Relaxed surfaces of SnCoFe2 (Cmcm)

Miller indices refer to the conventional cell with roughly a = 5.4 Å, b = 9.3 Å, c = 4.3 Å. A slab's termination, or an adsorbate's site, needn't be the most stable one. Unless it was free, the lattice is the bulk crystal's, which may come from another functional.

A (100) slab (8 Co, 16 Fe and 8 Sn atoms, net moment 57.3 μB), relaxed in r2SCAN:
32
Lattice="4.2777 0 0 0 9.6559 0 0 0 24.9013" pbc="T T F"
Fe 3.208 4.156 7.451
Fe 1.069 5.5 7.451
Sn 3.208 1.631 8.28
Sn 1.069 8.025 8.28
Co 1.069 3.372 8.465
Co 3.208 6.284 8.465
Fe 1.069 0.684 9.821
Fe 3.208 4.125 9.786
Fe 1.069 5.531 9.786
Fe 3.208 8.972 9.821
Co 3.208 1.494 11.039
Co 1.069 8.162 11.039
Sn 1.069 3.138 11.153
Sn 3.208 6.518 11.153
Fe 1.069 0.667 12.252
Fe 3.208 8.989 12.252
Fe 3.208 4.161 12.65
Fe 1.069 5.495 12.65
Sn 3.208 1.69 13.749
Sn 1.069 7.966 13.749
Co 1.069 3.334 13.863
Co 3.208 6.322 13.863
Fe 1.069 0.703 15.115
Fe 3.208 4.144 15.08
Fe 1.069 5.512 15.08
Fe 3.208 8.953 15.115
Co 3.208 1.456 16.436
Co 1.069 8.2 16.436
Sn 1.069 3.197 16.621
Sn 3.208 6.459 16.621
Fe 1.069 0.672 17.451
Fe 3.208 8.984 17.451
